Relaxed surfaces of LiSnTe2 (C2/c)

Miller indices refer to the conventional cell with roughly a = 8.5 Å, b = 17.2 Å, c = 7.4 Å, beta = 125.1°. A slab's termination, or an adsorbate's site, needn't be the most stable one. Unless it was free, the lattice is the bulk crystal's, which may come from another functional.

A (001) slab with Sn10Te20 beyond the crystal's formula (14 Li, 24 Sn and 48 Te atoms), relaxed in r2SCAN+rVV10:
86
Lattice="9.5048 0 0 -1.9216 15.1922 0 0 0 29.4428" pbc="T T F"
Te 4.073 0.979 6.574
Te 7.77 8.41 6.755
Te 8.767 1.453 7.021
Te 3.004 9.125 7.035
Te 5.269 3.396 7.055
Te -0.609 10.909 7.089
Te 1.698 5.038 7.179
Te 5.43 12.629 7.23
Sn 4.272 6.443 7.306
Sn -1.467 13.968 7.379
Sn 6.467 0.046 7.593
Sn 0.781 7.622 7.597
Li 8.839 1.632 9.898
Li 3.15 9.276 9.93
Sn 5.199 3.327 10.054
Te 8.044 4.385 10.054
Sn -0.491 10.928 10.096
Te 2.404 2.231 10.214
Te 4.294 6.224 10.248
Te 2.309 11.964 10.153
Te 6.212 0.497 10.329
Sn 1.514 5.005 10.282
Li 7.287 7.096 10.349
Te 0.498 8.06 10.344
Te 6.173 9.875 10.257
Sn 5.269 12.699 10.325
Te -1.483 13.775 10.316
Te 9.029 1.395 13.082
Te 5.239 3.334 13.128
Sn 8.129 4.263 13.098
Te 3.306 8.999 13.114
Sn 2.344 2.371 13.215
Li 4.483 6.106 13.212
Te -0.476 10.907 13.16
Sn 2.398 11.849 13.162
Li -1.192 13.698 13.203
Te 1.467 5.255 13.32
Te 7.144 7.141 13.261
Sn 6.117 9.971 13.263
Te 1.455 14.737 13.278
Li 6.015 0.578 13.368
Li 0.298 8.145 13.416
Te 5.22 12.848 13.352
Li 5.394 3.258 16.027
Te 4.225 6.147 16.122
Li -0.324 10.825 16.075
Te -1.45 13.747 16.09
Sn 9.08 1.431 16.18
Te 8.052 4.261 16.182
Li 1.208 5.296 16.231
Sn 3.348 9.032 16.228
Te 2.315 11.857 16.165
Li 4.961 12.897 16.24
Te 6.167 0.496 16.283
Te 2.386 2.403 16.329
Sn 7.068 7.139 16.345
Te 0.452 8.068 16.315
Sn 1.372 14.746 16.281
Te 6.168 10.007 16.36
Te 5.194 3.342 19.098
Li 7.91 4.306 19.094
Te -0.52 10.905 19.114
Te 5.253 12.82 19.127
Sn -1.499 13.896 19.118
Te 9.023 1.528 19.186
Te 1.398 5.179 19.195
Sn 4.177 6.397 19.16
Te 3.287 9.171 19.229
Sn 6.182 0.474 19.347
Te 1.461 14.63 19.29
Te 7.152 7.017 19.389
Sn 0.493 8.075 19.388
Li 2.542 2.126 19.512
Li 6.357 9.77 19.545
Sn 4.911 3.78 21.846
Sn -0.776 11.357 21.85
Sn 1.419 4.959 22.137
Sn 5.237 12.627 22.064
Te -1.66 13.965 22.213
Te 3.993 6.364 22.264
Te 6.3 0.493 22.354
Te 2.687 2.277 22.408
Te 0.422 8.006 22.388
Te 6.429 9.949 22.421
Te 7.426 2.993 22.688
Te 1.619 10.423 22.869

A (001) slab with Sn6Te10 beyond the crystal's formula (6 Li, 12 Sn and 22 Te atoms), relaxed in r2SCAN+rVV10:
40
Lattice="8.4898 0 0 -4.2449 8.5042 0 0 0 29.4428" pbc="T T F"
Te 3.335 7.964 6.989
Te 2.954 3.124 7.134
Te -0.982 7.197 7.281
Sn 5.01 5.599 7.373
Sn 1.436 0.823 7.591
Li 3.067 7.248 9.874
Te 5.344 1.052 10.234
Sn 3.224 3.153 10.172
Te 1.051 5.235 10.229
Te 5.225 5.386 10.244
Sn -0.93 7.413 10.312
Te 1.145 0.964 10.402
Sn 5.33 1.025 13.222
Te -1.085 3.221 13.186
Li 5.285 5.131 13.248
Sn 1.101 5.356 13.221
Te 3.219 7.462 13.157
Li 1.045 1.328 13.294
Te 3.2 3.178 13.259
Te -1.048 7.433 13.33
Te 1.039 1.071 16.112
Li -1.054 7.176 16.149
Sn -1.11 3.148 16.222
Li 3.196 3.373 16.195
Te 5.281 5.326 16.184
Sn 3.15 7.479 16.221
Te 5.262 1.042 16.286
Te 1.076 5.283 16.257
Te -1.155 7.54 19.041
Sn 0.921 1.091 19.13
Te 3.256 3.118 19.198
Te -1.06 3.269 19.214
Te 3.136 7.452 19.208
Sn 5.256 5.352 19.271
Li 5.414 1.257 19.568
Sn -1.445 7.681 21.852
Sn 3.471 2.905 22.069
Te 0.972 1.307 22.162
Te 5.527 5.38 22.309
Te 5.146 0.54 22.454

A (001) slab with Sn2 beyond the crystal's formula (14 Li, 16 Sn and 28 Te atoms), relaxed in r2SCAN+rVV10:
58
Lattice="8.4898 0 0 0 17.0085 0 0 0 26.4217" pbc="T T F"
Te 7.604 16.097 6.942
Te 3.055 16.11 7.038
Sn 1.071 13.991 7.22
Sn 1.043 1.188 7.284
Li 5.37 16.117 8.326
Te 5.271 5.444 9.845
Li 3.14 7.266 10.034
Li 7.628 15.787 9.994
Te 0.993 5.374 10.112
Te 1.086 9.496 10.145
Te 5.324 13.939 10.106
Te 0.997 1.195 10.249
Te 5.423 1.215 10.165
Li 7.286 3.562 10.206
Te 1.132 13.824 10.164
Te 5.145 9.572 10.292
Sn 7.307 11.574 10.271
Li 3.268 11.921 10.303
Sn 3.076 16.055 10.295
Sn 3.252 3.327 10.369
Sn 7.289 7.527 10.433
Te 3.224 7.475 13.116
Te 7.541 16.052 13.119
Sn 5.304 1.03 13.211
Li 1.059 1.327 13.211
Te 3.214 3.24 13.245
Te 7.394 3.24 13.177
Li 5.304 5.247 13.211
Sn 1.059 5.412 13.211
Sn 1.059 9.607 13.211
Li 5.304 9.876 13.211
Te 7.439 11.798 13.168
Li 1.059 13.72 13.211
Sn 5.304 14.01 13.211
Te 7.384 7.475 13.306
Te 3.169 11.798 13.254
Te 3.067 16.052 13.302
Sn 3.319 7.527 15.989
Sn 7.356 3.327 16.053
Te 5.463 9.572 16.13
Li 7.34 11.921 16.119
Sn 7.532 16.055 16.127
Te 1.121 1.195 16.173
Li 3.322 3.562 16.216
Sn 3.301 11.574 16.151
Te 5.184 1.215 16.257
Te 1.125 5.374 16.31
Te 1.032 9.496 16.277
Te 0.986 13.824 16.258
Te 5.283 13.939 16.315
Li 7.468 7.266 16.388
Li 2.979 15.787 16.427
Te 5.337 5.444 16.577
Li 5.238 16.117 18.095
Sn 1.074 1.188 19.137
Sn 1.047 13.991 19.202
Te 7.553 16.11 19.384
Te 3.004 16.097 19.479

A (001) slab with Sn4Te4 beyond the crystal's formula (12 Li, 16 Sn and 28 Te atoms), relaxed in r2SCAN+rVV10:
56
Lattice="8.4898 0 0 0 17.0085 0 0 0 26.4217" pbc="T T F"
Te 7.413 16.142 7.214
Sn 1.106 0.975 7.251
Sn 0.938 14.087 7.273
Te 3.229 15.939 7.268
Te 5.294 5.273 9.872
Li 7.391 15.706 9.979
Li 7.402 3.474 10.128
Te 1.081 5.285 10.099
Li 3.229 7.204 10.071
Te 1.098 9.449 10.119
Te 5.322 1.1 10.203
Te 1.135 1.161 10.217
Te 1.098 13.843 10.213
Te 5.268 13.835 10.202
Sn 3.224 15.954 10.199
Te 5.186 9.518 10.286
Sn 7.398 11.501 10.278
Li 3.176 11.829 10.307
Sn 7.291 7.473 10.387
Sn 3.253 3.274 10.497
Te 7.406 3.136 13.073
Te 3.247 7.383 13.149
Te 7.464 15.979 13.118
Sn 5.304 0.987 13.211
Li 1.059 1.199 13.211
Li 5.304 5.162 13.211
Sn 1.059 5.353 13.211
Sn 1.059 9.493 13.211
Li 5.304 9.788 13.211
Te 3.16 11.734 13.243
Te 7.448 11.734 13.179
Li 1.059 13.652 13.211
Sn 5.304 13.856 13.211
Te 3.202 3.136 13.348
Te 7.361 7.383 13.273
Te 3.144 15.979 13.303
Sn 7.354 3.274 15.924
Sn 3.316 7.473 16.034
Te 5.422 9.518 16.135
Sn 3.21 11.501 16.143
Li 7.431 11.829 16.114
Te 5.286 1.1 16.218
Te 0.983 1.161 16.204
Te 1.02 13.843 16.209
Te 5.34 13.835 16.22
Sn 7.384 15.954 16.223
Li 3.205 3.474 16.294
Te 1.036 5.285 16.322
Te 1.02 9.449 16.303
Li 7.379 7.204 16.35
Li 3.217 15.706 16.443
Te 5.313 5.273 16.55
Sn 1.18 14.087 19.149
Sn 1.011 0.975 19.17
Te 7.378 15.939 19.154
Te 3.195 16.142 19.208

A (001) slab with Sn4Te2 beyond the crystal's formula (12 Li, 16 Sn and 26 Te atoms), relaxed in r2SCAN+rVV10:
54
Lattice="8.4898 0 0 0 17.0085 0 0 0 26.4217" pbc="T T F"
Sn 1.394 0.956 6.989
Sn 0.93 14.084 7.248
Te 3.33 15.746 7.162
Te 7.575 16.301 7.393
Te 4.945 5.305 9.757
Te 1.195 1.565 9.867
Li 7.189 3.543 10.026
Te 5.454 1.109 10.124
Te 0.742 5.377 10.124
Te 1.381 9.497 10.135
Sn 7.575 11.554 10.094
Li 7.288 15.544 10.106
Sn 3.294 15.988 10.106
Te 5.152 13.668 10.228
Te 0.975 13.774 10.201
Li 2.882 7.068 10.278
Sn 7.502 7.62 10.273
Sn 3.492 3.091 10.53
Li 2.961 11.915 10.517
Te 7.367 11.62 13.033
Te 7.53 15.936 13.011
Te 7.424 3.195 13.089
Sn 5.304 0.867 13.211
Li 1.059 1.158 13.211
Li 5.304 5.215 13.211
Sn 1.059 5.357 13.211
Te 3.349 7.468 13.217
Te 7.259 7.468 13.204
Sn 1.059 9.495 13.211
Li 5.304 9.692 13.211
Li 1.059 13.625 13.211
Sn 5.304 13.908 13.211
Te 3.183 3.195 13.332
Te 3.241 11.62 13.389
Te 3.078 15.936 13.411
Sn 7.115 3.091 15.892
Li 7.646 11.915 15.904
Li 7.725 7.068 16.144
Sn 3.106 7.62 16.149
Te 5.456 13.668 16.193
Te 1.143 13.774 16.22
Te 5.154 1.109 16.298
Te 1.376 5.377 16.298
Te 0.737 9.497 16.287
Sn 3.033 11.554 16.327
Li 3.319 15.544 16.315
Sn 7.314 15.988 16.316
Li 3.419 3.543 16.396
Te 0.923 1.565 16.555
Te 5.663 5.305 16.665
Te 3.033 16.301 19.029
Sn 1.188 14.084 19.173
Te 7.278 15.746 19.26
Sn 0.723 0.956 19.432

A (001) slab with Sn4Te6 beyond the crystal's formula (6 Li, 10 Sn and 18 Te atoms), relaxed in r2SCAN+rVV10:
34
Lattice="8.4898 0 0 -4.2449 8.5042 0 0 0 26.4217" pbc="T T F"
Te 1.24 0.587 6.876
Te 0.702 5.383 7.052
Te 5.422 1.273 7.249
Sn 2.969 2.932 7.206
Sn -0.691 7.718 7.539
Li 0.912 1.225 9.744
Te 3.084 3.172 10.121
Sn 1.038 5.378 10.081
Te -1.119 3.26 10.161
Te 3.197 7.443 10.154
Sn 5.377 1.079 10.349
Te -1.147 7.503 10.324
Li 5.225 5.114 10.361
Te 1.079 1.071 13.052
Sn -1.068 3.166 13.211
Li 3.177 3.378 13.211
Te 1.06 5.33 13.218
Te 5.294 5.33 13.204
Li -1.068 7.228 13.211
Sn 3.177 7.465 13.211
Te 5.275 1.071 13.369
Sn 0.977 1.079 16.072
Li 1.129 5.114 16.06
Te -0.99 7.503 16.097
Te 3.269 3.172 16.3
Te -1.017 3.26 16.261
Sn 5.316 5.378 16.34
Te 3.157 7.443 16.267
Li 5.442 1.225 16.678
Sn -1.445 7.718 18.883
Te 0.931 1.273 19.173
Sn 3.385 2.932 19.216
Te 5.652 5.383 19.37
Te 5.113 0.587 19.546

A (001) slab with Sn6Te6 beyond the crystal's formula (18 Li, 24 Sn and 42 Te atoms), relaxed in r2SCAN+rVV10:
84
Lattice="9.5048 0 0 1.9216 15.1922 0 0 0 29.4428" pbc="T T F"
Te 2.222 2.072 6.574
Te 2.671 12.361 6.979
Li 9.243 3.433 7.135
Te 9.824 6.205 7.081
Te 7.742 0.584 7.182
Te 6.222 4.284 7.151
Sn 7.065 7.087 7.23
Sn 9.263 12.867 7.156
Sn 3.299 4.706 7.263
Sn 2.781 15.089 7.656
Sn 9.938 6.168 10.033
Te 1.458 9.007 10.028
Li 7.782 0.355 10.117
Te 9.12 3.272 10.129
Sn 6.285 4.227 10.147
Te 3.336 5.225 10.094
Te 5.353 10.724 10.091
Sn 2.568 11.853 10.098
Te 9.105 12.729 10.084
Te 5.174 1.458 10.162
Te 7.098 7.212 10.173
Sn 6.184 13.672 10.197
Li 2.542 2.446 10.297
Li 4.111 8.025 10.3
Li 8.3 10.018 10.363
Te 3.208 14.837 10.408
Sn 5.254 1.492 13.137
Te 9.982 6.18 13.142
Sn 1.503 9.04 13.072
Sn 5.238 10.822 13.133
Li 8.943 12.744 13.123
Te 6.225 13.751 13.111
Te 8.046 0.461 13.184
Te 2.358 2.367 13.243
Sn 9.001 3.312 13.196
Li 7.336 7.247 13.23
Te 4.322 7.953 13.193
Te 8.14 9.998 13.209
Te 2.416 11.927 13.17
Te 6.188 4.343 13.27
Li 3.121 5.118 13.339
Li 3.555 14.792 13.442
Li 2.18 11.803 16.001
Li 10.197 6.284 16.104
Te 5.178 1.405 16.233
Te 8.996 3.449 16.25
Li 5.982 4.155 16.213
Te 7.13 7.06 16.172
Sn 4.317 8.09 16.247
Te 1.455 9.035 16.2
Sn 8.08 0.58 16.31
Te 3.337 5.222 16.301
Sn 8.064 9.911 16.306
Te 5.272 10.941 16.258
Te 9.015 12.844 16.332
Li 6.296 13.85 16.32
Te 3.319 14.668 16.273
Sn 2.31 2.362 16.371
Te 2.527 11.758 19.035
Li 5.018 1.384 19.08
Li 9.207 3.377 19.143
Li 1.271 8.956 19.145
Sn 9.055 12.923 19.245
Te 6.221 4.19 19.269
Te 9.982 6.177 19.348
Sn 7.033 7.176 19.296
Te 4.198 8.13 19.314
Te 8.144 9.945 19.281
Li 5.536 11.047 19.326
Sn 3.167 14.741 19.345
Te 7.965 0.679 19.352
Te 2.355 2.396 19.414
Sn 3.38 5.234 19.41
Te 6.135 13.865 19.359
Sn 2.953 11.506 21.786
Sn 6.253 4.316 22.212
Sn 10.019 6.696 22.18
Te 7.096 7.118 22.292
Li 4.075 7.97 22.308
Te 5.576 10.818 22.261
Sn 5.977 13.728 22.287
Te 3.494 5.197 22.361
Te 3.064 14.233 22.464
Te 1.591 9.331 22.869

A (001) slab with Li2 beyond the crystal's formula (16 Li, 14 Sn and 28 Te atoms), relaxed in r2SCAN+rVV10:
58
Lattice="8.4898 0 0 0 17.0085 0 0 0 26.4184" pbc="T T F"
Te 7.529 2.944 6.869
Sn 1.147 1.072 7.2
Te 3.195 3.149 7.255
Li 0.968 4.641 7.422
Li 5.367 1.625 7.468
Li 7.376 3.546 9.62
Te 1.003 13.843 9.831
Te 1.102 5.373 10.121
Li 3.091 11.95 10.119
Te 5.273 13.839 10.095
Li 7.427 15.704 10.147
Te 5.227 0.9 10.155
Te 1.023 1.023 10.193
Sn 3.198 3.241 10.213
Te 5.304 5.31 10.243
Li 3.288 7.24 10.197
Te 1.113 9.602 10.174
Te 5.263 9.672 10.235
Sn 7.289 7.569 10.355
Sn 7.441 11.687 10.411
Sn 3.04 15.87 10.439
Te 7.479 3.103 13.147
Te 3.127 11.728 13.131
Te 7.501 15.938 13.12
Sn 5.304 1.089 13.209
Li 1.059 1.218 13.209
Li 5.304 5.024 13.209
Sn 1.059 5.34 13.209
Te 3.193 7.489 13.161
Sn 1.059 9.529 13.209
Li 5.304 9.802 13.209
Li 1.059 13.697 13.209
Sn 5.304 13.841 13.209
Te 3.128 3.103 13.271
Te 7.415 7.489 13.258
Te 7.481 11.728 13.288
Te 3.107 15.938 13.299
Sn 3.167 11.687 16.007
Sn 7.567 15.87 15.979
Sn 3.318 7.569 16.063
Te 1.095 1.023 16.225
Sn 7.41 3.241 16.205
Te 5.304 5.31 16.175
Li 7.32 7.24 16.222
Te 1.004 9.602 16.244
Te 5.345 9.672 16.183
Te 5.381 0.9 16.263
Te 1.016 5.373 16.297
Li 7.517 11.95 16.299
Te 5.335 13.839 16.323
Li 3.18 15.704 16.271
Te 1.115 13.843 16.588
Li 3.232 3.546 16.798
Li 5.24 1.625 18.951
Li 1.15 4.641 18.997
Sn 0.971 1.072 19.218
Te 7.413 3.149 19.163
Te 3.079 2.944 19.549

A (001) slab with Li4Te4 beyond the crystal's formula (16 Li, 12 Sn and 28 Te atoms), relaxed in r2SCAN+rVV10:
56
Lattice="8.4898 0 0 0 17.0085 0 0 0 26.4184" pbc="T T F"
Te 4.664 4.599 7.297
Te 0.229 2.029 7.713
Li 5.969 2.272 7.85
Li 1.96 4.208 7.792
Te 0.995 13.76 9.757
Te 5.493 5.045 9.898
Li 7.895 3.524 10.042
Li 3.137 11.896 10.048
Te 5.281 0.784 10.118
Te 1.32 5.515 10.136
Sn 7.469 7.666 10.102
Te 1.208 9.637 10.114
Te 5.286 13.754 10.061
Li 7.416 15.587 10.084
Te 0.789 0.868 10.163
Te 5.24 9.66 10.194
Sn 3.1 15.734 10.317
Sn 3.248 3.062 10.406
Li 3.499 7.297 10.374
Sn 7.499 11.611 10.428
Te 7.279 7.368 13.03
Te 7.377 3.195 13.094
Te 3.147 11.738 13.135
Sn 5.304 0.98 13.209
Li 1.059 1.398 13.209
Li 5.304 5.168 13.209
Sn 1.059 5.419 13.209
Sn 1.059 9.482 13.209
Li 5.304 9.8 13.209
Li 1.059 13.648 13.209
Sn 5.304 13.857 13.209
Te 2.981 16.01 13.185
Te 7.627 16.01 13.234
Te 3.231 3.195 13.325
Te 7.46 11.738 13.283
Te 3.328 7.368 13.388
Sn 7.36 3.062 16.013
Li 7.109 7.297 16.044
Sn 3.108 11.611 15.991
Sn 7.508 15.734 16.101
Te 5.367 9.66 16.224
Te 5.327 0.784 16.301
Te 1.329 0.868 16.256
Te 0.798 5.515 16.282
Sn 3.139 7.666 16.317
Te 0.91 9.637 16.305
Li 3.191 15.587 16.334
Li 2.713 3.524 16.376
Li 7.47 11.896 16.371
Te 5.322 13.754 16.358
Te 5.115 5.045 16.521
Te 1.123 13.76 16.662
Li 4.639 2.272 18.569
Li 0.157 4.208 18.626
Te 1.889 2.029 18.705
Te 5.944 4.599 19.122

A (001) slab with Sn4Te4 beyond the crystal's formula (6 Li, 10 Sn and 16 Te atoms), relaxed in r2SCAN+rVV10:
32
Lattice="8.4898 0 0 -4.2449 8.5042 0 0 0 26.4217" pbc="T T F"
Te 1.065 1.045 7.031
Te 5.353 0.966 7.304
Sn 3.186 2.967 7.254
Sn -1.147 7.565 7.307
Li 1.006 1.302 9.812
Sn 5.361 1.044 10.235
Te 3.229 3.137 10.214
Te -1.111 3.175 10.159
Sn 1.074 5.433 10.228
Te 3.289 7.466 10.201
Te -1.147 7.506 10.284
Li 5.309 5.107 10.364
Te 1.065 5.349 13.134
Te 1.104 1.067 13.154
Sn -1.068 3.132 13.211
Li 3.177 3.381 13.211
Li -1.068 7.271 13.211
Sn 3.177 7.536 13.211
Te 5.25 1.067 13.268
Te 5.289 5.349 13.288
Li 1.044 5.107 16.058
Te -0.989 7.506 16.137
Sn 0.992 1.044 16.186
Te 3.124 3.137 16.208
Sn 5.28 5.433 16.194
Te 3.065 7.466 16.221
Te -1.025 3.175 16.263
Li 5.348 1.302 16.61
Te 1.001 0.966 19.118
Sn -0.989 7.565 19.115
Sn 3.167 2.967 19.167
Te 5.289 1.045 19.391
